Relaxed structures from a DFT study of an O vacancy near the interface of amorphous HfO2 on amorphous InGaZnO4

They can include metastable forms and reference structures, such as a clean host or a free molecule. Learned potentials proposed many of the starting structures, and made any amorphous part.

A reaction's end (Ga20H2Hf40In20O159Zn20, charge +2), relaxed in r2SCAN:
261
Lattice="11 0 0 0 11 0 0 0 26.3517" pbc="T T T"
O 8.002 1.059 0.055
O 6.146 8.404 0.092
In 1.784 9.309 0.321
O 4.46 5.735 0.437
O 5.239 0.108 0.486
Ga 0.897 4.335 0.717
O 3.526 8.287 0.672
O 10.375 5.563 0.808
Zn 5.248 2.046 1.037
In 9.648 2.118 0.957
O 0.248 7.934 1.132
O 7.673 9.812 1.523
O 7.213 5.419 1.648
Zn 6.982 7.466 1.598
In 1.901 1.054 1.942
In 9.718 9.534 1.878
In 4.883 9.604 1.853
O 0.751 10.3 1.875
O 0.741 2.839 1.978
O 1.861 5.387 1.971
Zn 7.298 0.629 2.071
O 3.664 2.179 2.224
Ga 9.028 5.508 2.187
In 3.665 6.622 2.188
O 8.794 7.454 2.291
O 6.638 2.446 2.391
Ga 0.696 6.789 2.524
O 9.233 3.665 2.627
O 9.268 0.855 2.679
O 5.379 7.769 2.78
O 3.203 10.467 2.847
Zn 2.975 3.805 2.918
Zn 6.198 4.252 2.902
O 2.024 7.872 3.123
O 5.848 10.89 3.405
O 4.512 4.947 3.474
O 10.459 5.935 3.617
Ga 1.61 9.652 3.605
Zn 4.227 0.954 3.745
In 0.085 3.843 3.798
Zn 8.131 2.498 3.892
O 10.312 9.29 3.945
O 1.172 0.674 4.101
O 7.597 6.011 4.526
In 9.067 7.613 4.505
In 10.133 0.384 4.608
O 1.973 4.041 4.571
In 5.735 7.224 4.766
Ga 6.788 10.409 4.885
O 3.623 6.889 4.987
O 7.241 8.678 5.006
O 6.721 3.3 5.057
O 10.093 2.699 5.196
O 8.106 0.712 5.263
O 3.667 1.772 5.388
O 2.006 9.51 5.454
In 3.589 4.876 5.566
Ga 7.183 4.855 5.896
In 1.928 0.718 6.106
Zn 5.341 2.231 6.056
Ga 2.917 8.08 6.151
O 5.559 5.645 6.34
O 5.888 0.129 6.355
O 9.823 7.575 6.466
O 10.873 10.806 6.511
O 4.652 8.561 6.758
Zn 0.282 8.87 6.769
Ga 10.475 3.146 6.949
Ga 7.6 1.037 7.105
O 10.932 4.853 7.449
O 8.21 4.967 7.42
O 1.702 7.534 7.406
Ga 4.745 10.233 7.509
O 0.843 2.018 7.61
O 3.145 4.588 7.574
Ga 9.62 6.185 7.601
O 6.3 2.302 7.732
Zn 5.423 7.027 7.72
O 3.017 10.848 7.744
O 9.033 2.251 7.765
Zn 1.602 5.707 8.056
O 8.312 10.673 8.127
In 10.254 0.495 8.435
O 7.048 7.346 8.702
In 7.617 3.542 8.923
O 0.419 9.659 8.863
O 5.587 10.503 9.111
Zn 1.78 2.449 9.202
Ga 4.029 4.626 9.257
O 4.33 6.547 9.251
O 10.014 6.816 9.34
In 7.387 9.261 9.3
Ga 2.193 10.141 9.271
Zn 5.31 1.522 9.46
O 3.704 2.789 9.586
O 5.896 4.547 10.008
O 3.443 9.014 9.982
O 2.213 5.523 10.084
Ga 10.685 8.462 10.077
O 1.959 0.628 10.303
O 7.01 2.041 10.299
O 9.924 1.063 10.411
In 6.11 6.658 10.515
Ga 2.954 7.256 10.512
O 8.793 4.104 10.581
O 9.063 9.137 10.673
Ga 9.363 5.836 10.774
O 0.976 2.971 10.93
O 1.188 7.999 11.04
Ga 4.731 9.98 11.05
O 6.235 8.799 11.127
In 8.158 0.691 11.336
O 4.858 0.807 11.322
Zn 0.471 0.713 11.566
In 3.182 1.964 11.588
Ga 1.474 4.611 11.605
Zn 6.607 3.347 11.743
O 7.915 6.549 11.663
O 10.756 5.402 11.879
O 4.351 6.794 11.911
O 3.197 4.013 12.155
In 9.828 3.276 12.266
O 0.135 10.029 12.512
In 8.321 8.513 12.629
O 3.97 9.544 12.706
O 7.811 2.183 12.905
Ga 4.257 5.246 12.895
Ga 0.851 8.389 12.913
O 7.683 10.509 12.926
O 10.633 1.632 13.187
O 5.924 4.468 13.193
Zn 5.253 8.259 13.246
O 1.755 6.722 13.304
O 2.425 1.253 13.378
O 10.14 7.623 13.434
O 0.82 4.039 13.573
Zn 7.349 5.818 13.573
O 9.004 4.713 13.829
O 6.937 7.666 13.987
Zn 3.066 10.503 14.049
Zn 10.276 10.799 13.963
Hf 10.891 5.819 14.073
Hf 7.219 0.881 14.502
Hf 1.215 2.318 14.558
O 3.888 5.432 14.708
O 1.656 8.95 14.672
Hf 2.751 7.2 15.071
O 4.536 8.089 15.108
O 5.397 2.006 15.233
O 8.856 10.856 15.235
O 0.536 0.528 15.555
Hf 4.998 3.96 15.572
O 6.11 10.519 15.565
H 9.867 5.723 15.745
O 1.181 6.056 15.722
O 8.04 2.18 15.838
O 10.49 2.957 15.761
Hf 8.666 4.097 15.821
O 2.565 3.087 15.853
O 6.753 4.927 15.971
O 3.103 10.829 15.957
Hf 5.969 8.598 16.385
Hf 9.773 1.148 16.514
H 0.131 3.881 16.718
Hf 1.317 9.87 16.688
Hf 4.782 0.595 16.772
O 7.793 7.905 16.817
O 2.531 7.869 17.08
O 10.876 8.197 17.154
O 4.547 3.943 17.456
O 0.511 4.324 17.541
O 8.783 4.664 17.699
Hf 0.933 6.556 17.658
O 10.51 10.608 17.725
Hf 2.454 3.431 17.813
O 5.373 7.222 17.775
O 4.999 9.777 17.853
Hf 7.105 6.027 18.006
O 6.143 1.319 18.148
Hf 9.137 8.753 18.118
O 3.652 1.748 18.211
O 9.511 1.972 18.319
O 2.243 10.215 18.375
O 8.092 10.413 18.644
O 2.433 5.345 18.699
O 1.301 2.198 18.921
Hf 3.689 8.405 18.891
Hf 5.427 3.021 19.193
Hf 10.238 3.71 19.201
O 8.32 7.142 19.195
O 6.319 4.824 19.267
O 10.781 5.998 19.306
O 1.719 7.77 19.601
Hf 9.896 0.384 19.651
Hf 2.723 0.73 19.753
Hf 6.661 0.328 19.936
O 10.096 9.022 19.935
O 7.088 2.361 20.283
O 4.778 1.265 20.449
O 8.864 4.606 20.354
Hf 1.58 5.807 20.495
O 4.342 7.295 20.456
O 3.457 9.832 20.456
O 0.74 0.091 20.623
O 9.991 2.175 20.705
O 4.341 3.836 20.744
O 0.647 4.078 20.797
Hf 9.392 6.496 20.872
O 8.409 0.161 21.034
Hf 0.808 9.066 21.048
O 6.221 9.858 21.417
O 2.475 1.935 21.454
Hf 4.691 5.693 21.709
O 0.255 7.01 21.739
Hf 7.775 3.576 21.752
Hf 0.588 2.25 21.904
O 8.152 7.729 21.871
O 6.615 5.231 22.11
O 2.638 5.931 22.149
Hf 4.351 9.248 22.248
Hf 4.299 2.314 22.357
Hf 8.117 9.671 22.405
O 2.244 8.701 22.499
O 10.265 9.487 22.59
O 9 5.4 22.738
O 4.216 0.193 22.841
O 6.342 2.477 22.902
O 5.18 7.378 23.029
O 8.943 2.778 23.219
O 4.247 4.253 23.244
O 0.725 0.797 23.468
Hf 7.335 6.674 23.515
Hf 1.629 7.053 23.538
O 0.582 3.392 23.554
O 8.64 0.046 24.019
O 7.34 8.718 24.08
O 3.373 2.068 24.316
Hf 9.811 4.371 24.34
Hf 10.535 10.408 24.411
Hf 7.503 1.928 24.529
O 4.065 9.246 24.491
O 6.228 0.304 24.593
O 0.172 6.025 24.551
O 3.026 6.373 24.747
O 5.968 5.837 24.847
Hf 4.223 0.214 24.911
O 0.74 8.624 24.906
Hf 1.313 2.031 25.03
O 8.604 6.336 25.122
Hf 4.051 4.353 25.226
Hf 4.687 7.428 25.331
O 8.261 3.626 25.481
O 5.582 3.115 25.812
Hf 10.221 7.249 25.849
Hf 7.372 10.004 25.787
O 10.903 0.761 25.942
O 10.791 3.286 25.919
O 9.386 9.219 25.901
O 2.314 3.68 26.038
O 2.466 0.354 26.139
Zn 6.857 4.744 26.231

A reaction's end (Ga20H2Hf40In20O159Zn20, charge +2), relaxed in r2SCAN:
261
Lattice="11 0 0 0 11 0 0 0 26.3517" pbc="T T T"
O 7.901 1.058 0.036
O 6.08 8.4 0.11
In 1.744 9.311 0.262
O 4.411 5.7 0.449
O 5.205 0.079 0.453
Ga 0.875 4.34 0.713
O 3.466 8.268 0.671
In 9.556 2.158 0.904
O 10.379 5.589 0.88
Zn 5.25 2.022 0.995
O 0.228 7.959 1.13
O 7.644 9.797 1.53
Zn 6.99 7.501 1.608
O 7.197 5.433 1.695
In 4.861 9.575 1.832
In 1.895 1.048 1.913
In 9.708 9.567 1.869
O 0.752 10.301 1.852
O 0.749 2.839 1.971
O 1.855 5.367 1.982
Zn 7.284 0.609 2.076
O 3.671 2.16 2.189
Ga 9.009 5.515 2.241
In 3.656 6.603 2.216
O 6.639 2.43 2.346
O 8.803 7.467 2.297
Ga 0.675 6.773 2.489
O 9.271 0.858 2.646
O 9.235 3.664 2.645
O 5.374 7.755 2.792
O 3.212 10.453 2.829
Zn 2.966 3.781 2.893
Zn 6.2 4.214 2.898
O 2.009 7.835 3.133
O 5.856 10.871 3.401
O 4.52 4.889 3.469
O 10.47 5.936 3.642
Ga 1.625 9.623 3.581
Zn 4.239 0.948 3.713
In 0.114 3.846 3.787
Zn 8.155 2.463 3.854
O 10.348 9.298 3.932
O 1.232 0.629 4.093
O 7.674 5.997 4.532
In 9.13 7.614 4.515
In 10.198 0.388 4.592
O 2.005 4 4.581
In 5.798 7.193 4.763
Ga 6.84 10.387 4.849
O 6.778 3.276 5.032
O 3.682 6.824 4.963
O 7.3 8.661 4.996
O 8.172 0.689 5.228
O 10.199 2.647 5.195
O 3.745 1.74 5.393
O 2.07 9.444 5.442
In 3.66 4.804 5.548
Ga 7.271 4.819 5.886
In 2.026 0.635 6.083
Zn 5.434 2.172 6.061
Ga 3.003 8.018 6.132
O 5.98 0.093 6.342
O 5.646 5.604 6.33
O 9.923 7.536 6.473
O 10.958 10.758 6.494
O 4.76 8.475 6.731
Zn 0.393 8.82 6.748
Ga 10.636 3.07 6.937
Ga 7.735 0.992 7.076
O 0.078 4.781 7.433
O 8.339 4.91 7.396
O 1.825 7.461 7.417
Ga 4.873 10.15 7.477
O 0.995 1.932 7.604
O 3.282 4.492 7.576
Ga 9.768 6.11 7.568
O 6.459 2.258 7.706
Zn 5.554 6.964 7.732
O 3.141 10.745 7.714
O 9.189 2.187 7.763
Zn 1.751 5.627 8.059
O 8.444 10.62 8.09
In 10.392 0.414 8.431
O 7.191 7.267 8.71
O 0.58 9.565 8.834
In 7.797 3.479 8.911
Zn 2.066 2.246 9.127
O 5.729 10.406 9.072
Ga 4.211 4.532 9.24
Ga 2.368 9.994 9.247
O 4.501 6.439 9.266
O 10.229 6.697 9.325
In 7.553 9.194 9.252
Zn 5.502 1.395 9.422
O 3.945 2.675 9.546
O 6.096 4.488 10.005
Ga 10.877 8.356 10.047
O 3.635 8.902 9.999
O 2.369 5.42 10.086
O 2.18 0.457 10.298
O 7.149 2 10.282
O 10.066 0.954 10.403
Ga 3.142 7.148 10.532
O 8.994 3.982 10.609
In 6.311 6.593 10.558
O 9.257 9.04 10.611
Ga 9.598 5.706 10.746
O 1.344 2.719 10.922
O 1.367 7.933 11.062
O 6.49 8.763 11.112
Ga 4.922 9.855 11.075
O 5.092 0.679 11.331
In 8.282 0.691 11.341
Zn 0.636 0.693 11.521
Ga 1.714 4.379 11.544
In 3.406 1.825 11.565
Zn 6.684 3.363 11.687
O 8.172 6.41 11.675
O 10.992 5.189 11.86
O 4.539 6.762 11.89
O 3.498 3.923 12.08
In 9.788 3.28 12.486
In 8.524 8.469 12.527
O 0.275 10.031 12.54
O 4.218 9.434 12.763
O 7.904 2.231 12.904
Ga 4.387 5.247 12.895
Ga 1.06 8.415 12.915
O 7.997 10.542 13
O 10.751 1.633 13.219
O 6.115 4.547 13.152
O 2.078 6.733 13.345
O 2.652 1.062 13.351
O 10.402 7.524 13.355
Zn 5.502 8.252 13.442
O 1.25 3.955 13.579
Zn 7.678 5.794 13.677
Hf 0.33 5.776 13.924
O 7.21 7.652 13.879
Zn 10.245 10.762 13.915
Zn 3.298 10.361 14.126
O 9.515 4.72 14.165
Hf 1.416 2.152 14.456
Hf 7.356 0.936 14.587
O 4.119 5.484 14.742
O 1.847 8.889 14.688
O 5.603 2.26 15.072
Hf 2.953 7.198 15.219
O 4.691 8.206 15.296
O 8.931 10.88 15.342
Hf 5.588 4.23 15.405
O 0.641 0.314 15.5
O 7.328 5.107 15.579
O 8.378 2.327 15.722
O 6.043 10.826 15.701
O 1.23 6.031 15.758
O 2.837 2.667 15.866
H 8.905 6.652 15.905
O 0.069 2.763 15.974
H 9.654 6.606 15.959
O 3.293 10.738 16.045
Hf 9.108 4.124 16.185
Hf 4.479 1.266 16.534
Hf 9.975 1.111 16.552
Hf 1.331 9.779 16.689
Hf 5.833 9.026 16.755
O 7.549 8.119 16.911
O 2.476 7.906 17.128
O 10.787 8.226 17.137
O 5.368 4.279 17.351
O 10.834 4.603 17.436
Hf 1.693 3.353 17.49
Hf 0.816 6.586 17.734
O 10.469 10.62 17.84
O 8.284 4.668 17.91
O 5.113 7.405 17.915
O 5.797 1.468 18.029
O 9.345 2.111 18.219
Hf 6.71 6.097 18.239
Hf 9.034 8.785 18.178
O 3.397 2.253 18.261
O 2.215 10.307 18.344
O 5.111 9.921 18.502
O 2.132 5.099 18.569
O 7.987 10.472 18.58
O 0.933 2.091 18.738
Hf 3.571 8.525 19.035
Hf 5.154 3.201 19.167
O 8.103 7.196 19.202
Hf 9.878 3.917 19.269
O 10.617 6.056 19.381
Hf 9.629 0.57 19.614
O 1.645 7.667 19.563
Hf 2.523 0.854 19.714
O 5.815 5.262 19.745
Hf 6.299 0.27 19.767
O 10.001 8.771 19.991
O 6.801 2.476 20.137
O 4.516 1.272 20.366
O 8.612 4.807 20.49
Hf 1.447 5.722 20.508
O 0.433 0.176 20.596
O 2.967 9.916 20.596
O 9.637 2.319 20.728
O 4.242 7.583 20.653
O 4.095 3.833 20.797
O 0.444 4.041 20.755
O 8.131 0.202 20.936
Hf 9.28 6.716 20.938
Hf 0.729 9.138 21.085
O 2.23 1.977 21.417
O 5.986 9.935 21.425
Hf 4.702 5.702 21.647
Hf 7.574 3.5 21.701
O 0.223 6.993 21.765
Hf 0.337 2.243 21.899
O 7.907 7.841 21.856
O 2.595 5.947 22.078
Hf 4.118 2.329 22.34
O 6.556 5.172 22.289
Hf 4.17 9.217 22.269
Hf 7.885 9.787 22.397
O 10.129 9.527 22.546
O 2.08 8.699 22.587
O 4.032 0.21 22.832
O 6.171 2.408 22.835
O 9.001 5.661 22.837
O 5.108 7.375 23.075
O 8.732 2.89 23.247
O 4.185 4.277 23.23
O 0.593 0.816 23.444
O 0.422 3.404 23.52
Hf 1.543 6.999 23.53
Hf 7.271 6.716 23.56
O 8.537 0.098 23.989
O 7.26 8.76 24.11
O 3.264 2.1 24.29
Hf 9.694 4.429 24.354
Hf 10.404 10.411 24.388
O 6.133 0.304 24.549
O 3.975 9.25 24.492
Hf 7.304 2.006 24.576
O 0.108 6.017 24.62
O 2.97 6.343 24.738
Hf 4.133 0.23 24.872
O 5.909 5.842 24.884
O 0.635 8.615 24.894
Hf 1.209 2.052 25.004
Hf 4.013 4.351 25.203
O 8.503 6.333 25.245
Hf 4.611 7.419 25.334
O 8.23 3.619 25.591
O 5.575 3.047 25.712
Hf 7.279 10.028 25.792
O 10.808 0.786 25.914
O 10.743 3.331 25.914
Hf 10.157 7.267 25.889
O 9.31 9.242 25.9
O 2.264 3.683 26.005
O 2.393 0.374 26.108
Zn 6.865 4.842 26.251

A reaction's end (Ga20H2Hf40In20O159Zn20, charge +2), relaxed in HSE06:
261
Lattice="11 0 0 0 11 0 0 0 26.3517" pbc="T T T"
O 7.921 1.078 0.035
O 6.077 8.416 0.112
In 1.728 9.317 0.27
O 4.39 5.719 0.436
O 5.202 0.084 0.465
Ga 0.859 4.325 0.712
O 3.452 8.284 0.66
In 9.591 2.112 0.926
O 10.383 5.591 0.865
Zn 5.237 2.024 1.009
O 0.203 7.965 1.131
O 7.684 9.805 1.504
Zn 6.973 7.473 1.596
O 7.193 5.413 1.685
In 4.854 9.571 1.821
In 1.892 1.035 1.929
In 9.71 9.529 1.885
O 0.745 10.295 1.863
O 0.745 2.822 1.971
O 1.845 5.362 1.969
Zn 7.283 0.602 2.074
O 3.649 2.152 2.202
Ga 9.008 5.502 2.219
In 3.641 6.605 2.196
O 8.783 7.446 2.302
O 6.614 2.415 2.375
Ga 0.662 6.763 2.475
O 9.242 3.66 2.631
O 9.262 0.871 2.673
O 5.354 7.749 2.774
O 3.211 10.443 2.817
Zn 2.967 3.785 2.898
Zn 6.202 4.212 2.921
O 1.998 7.827 3.108
O 5.862 10.839 3.398
O 4.51 4.905 3.468
O 10.464 5.921 3.624
Ga 1.645 9.615 3.577
Zn 4.246 0.93 3.709
In 0.107 3.841 3.784
Zn 8.166 2.456 3.854
O 10.297 9.283 3.936
O 1.221 0.603 4.101
O 7.651 5.982 4.53
In 9.1 7.592 4.514
In 10.193 0.361 4.601
O 1.995 4.01 4.575
In 5.782 7.175 4.738
Ga 6.837 10.368 4.856
O 6.782 3.268 5.04
O 3.677 6.848 4.961
O 7.27 8.635 4.987
O 8.174 0.654 5.245
O 10.201 2.638 5.185
O 3.745 1.69 5.4
O 2.063 9.438 5.431
In 3.623 4.848 5.544
Ga 7.25 4.815 5.892
In 2.018 0.618 6.087
Zn 5.435 2.155 6.059
Ga 2.997 8.03 6.142
O 5.982 0.073 6.348
O 5.628 5.611 6.311
O 9.901 7.502 6.459
O 10.954 10.741 6.501
O 4.738 8.476 6.75
Zn 0.369 8.796 6.743
Ga 10.622 3.048 6.932
Ga 7.729 0.969 7.086
O 0.057 4.76 7.424
O 8.315 4.895 7.4
O 1.8 7.448 7.39
Ga 4.865 10.147 7.484
O 0.981 1.918 7.599
O 3.277 4.53 7.565
Ga 9.751 6.087 7.569
O 6.457 2.237 7.712
Zn 5.537 6.959 7.728
O 3.131 10.73 7.712
O 9.18 2.168 7.761
Zn 1.723 5.624 8.066
O 8.438 10.605 8.106
In 10.381 0.395 8.431
O 7.17 7.27 8.707
O 0.576 9.553 8.847
In 7.788 3.461 8.913
O 5.724 10.396 9.073
Zn 2.005 2.281 9.15
Ga 4.181 4.547 9.248
O 4.501 6.442 9.281
O 10.229 6.671 9.318
In 7.551 9.178 9.253
Ga 2.354 10.012 9.25
Zn 5.483 1.406 9.428
O 3.908 2.699 9.543
O 6.089 4.481 10.015
Ga 10.881 8.328 10.044
O 3.598 8.911 10.016
O 2.374 5.421 10.103
O 2.136 0.483 10.283
O 7.151 1.982 10.283
O 10.055 0.918 10.403
In 6.31 6.588 10.549
Ga 3.138 7.147 10.545
O 9.021 3.966 10.576
O 9.258 8.999 10.605
Ga 9.609 5.692 10.759
O 1.312 2.769 10.942
O 1.348 7.894 11.081
O 6.489 8.768 11.095
Ga 4.922 9.859 11.053
O 5.029 0.69 11.296
In 8.274 0.676 11.34
Zn 0.619 0.621 11.533
In 3.365 1.855 11.544
Ga 1.686 4.424 11.597
O 8.165 6.409 11.635
Zn 6.699 3.349 11.691
O 10.979 5.234 11.91
O 4.532 6.746 11.897
O 3.463 3.925 12.127
In 9.817 3.231 12.416
In 8.518 8.447 12.511
O 0.27 9.972 12.563
O 4.257 9.436 12.747
O 7.891 2.177 12.89
Ga 4.418 5.224 12.892
Ga 1.017 8.343 12.938
O 8.085 10.523 13.002
O 10.753 1.597 13.192
O 6.139 4.529 13.166
O 2.636 1.067 13.319
O 1.993 6.707 13.417
Zn 5.5 8.232 13.446
O 10.36 7.518 13.479
O 1.191 3.955 13.607
Zn 7.737 5.789 13.683
O 7.211 7.634 13.846
Zn 10.186 10.751 13.88
O 9.415 4.586 13.999
Zn 3.288 10.369 14.048
Hf 0.21 5.726 14.07
Hf 1.401 2.152 14.437
Hf 7.388 0.976 14.608
O 4.185 5.499 14.733
O 1.867 8.89 14.691
O 5.639 2.282 15.104
Hf 2.951 7.16 15.211
O 4.683 8.211 15.301
Hf 5.662 4.262 15.395
O 8.924 10.881 15.37
O 0.644 0.343 15.485
O 7.373 5.17 15.625
O 8.422 2.346 15.71
H 10.05 5.976 15.736
O 6.037 10.845 15.711
O 1.43 5.874 15.831
O 2.835 2.615 15.863
O 0.068 2.779 15.955
O 3.298 10.761 15.997
H 10.248 7.805 16.058
Hf 9.183 4.202 16.163
Hf 4.524 1.279 16.537
Hf 9.986 1.11 16.557
Hf 1.495 9.869 16.602
Hf 5.827 9.023 16.743
O 7.529 8.08 16.913
O 10.621 8.117 16.899
O 2.407 7.925 17.111
O 5.412 4.299 17.345
Hf 1.727 3.317 17.479
O 10.907 4.492 17.538
Hf 0.85 6.471 17.718
O 10.459 10.541 17.81
O 8.343 4.657 17.909
O 5.103 7.404 17.903
O 5.823 1.481 18.039
Hf 6.72 6.082 18.185
Hf 8.954 8.784 18.198
O 9.357 2.033 18.25
O 3.443 2.283 18.266
O 2.294 10.311 18.323
O 5.104 9.922 18.482
O 2.149 5.114 18.585
O 7.944 10.437 18.581
O 0.988 1.99 18.669
Hf 3.568 8.517 19.024
Hf 5.185 3.218 19.17
O 8.085 7.187 19.214
Hf 9.869 3.853 19.272
O 10.608 6.06 19.362
O 1.628 7.655 19.533
Hf 9.664 0.5 19.619
Hf 2.546 0.845 19.709
O 5.833 5.266 19.719
Hf 6.3 0.275 19.773
O 10.011 8.798 19.948
O 6.81 2.478 20.164
O 4.529 1.268 20.369
O 8.625 4.774 20.494
Hf 1.42 5.724 20.512
O 0.477 0.149 20.588
O 4.228 7.577 20.649
O 2.964 9.897 20.591
O 9.693 2.254 20.718
O 0.451 4.019 20.725
O 4.132 3.832 20.804
O 8.136 0.175 20.917
Hf 9.266 6.683 20.924
Hf 0.74 9.122 21.073
O 2.246 1.98 21.405
O 5.991 9.93 21.424
Hf 4.69 5.709 21.64
Hf 7.552 3.527 21.725
O 0.209 6.99 21.751
Hf 0.356 2.228 21.901
O 7.935 7.838 21.865
O 2.58 5.939 22.069
Hf 4.122 2.328 22.342
O 6.538 5.195 22.285
Hf 4.173 9.217 22.265
Hf 7.886 9.781 22.393
O 10.135 9.534 22.532
O 2.077 8.689 22.579
O 4.042 0.212 22.836
O 8.976 5.632 22.825
O 6.17 2.423 22.858
O 5.1 7.381 23.067
O 8.739 2.876 23.224
O 4.171 4.277 23.228
O 0.599 0.812 23.445
O 0.418 3.392 23.522
Hf 1.544 6.996 23.525
Hf 7.265 6.723 23.561
O 8.535 0.091 23.986
O 7.244 8.767 24.101
O 3.259 2.093 24.293
Hf 9.69 4.422 24.34
Hf 10.407 10.402 24.378
O 3.978 9.255 24.48
O 6.134 0.318 24.571
Hf 7.322 2.004 24.571
O 0.103 6.017 24.599
O 2.97 6.353 24.727
Hf 4.135 0.228 24.877
O 5.903 5.864 24.886
O 0.644 8.613 24.897
Hf 1.207 2.046 25.005
Hf 3.993 4.363 25.197
O 8.512 6.355 25.221
Hf 4.607 7.433 25.332
O 8.198 3.647 25.527
O 5.548 3.078 25.742
Hf 7.294 10.031 25.786
O 10.816 0.767 25.908
O 10.716 3.31 25.921
Hf 10.161 7.267 25.872
O 9.315 9.232 25.866
O 2.241 3.688 25.991
O 2.392 0.366 26.116
Zn 6.822 4.81 26.249
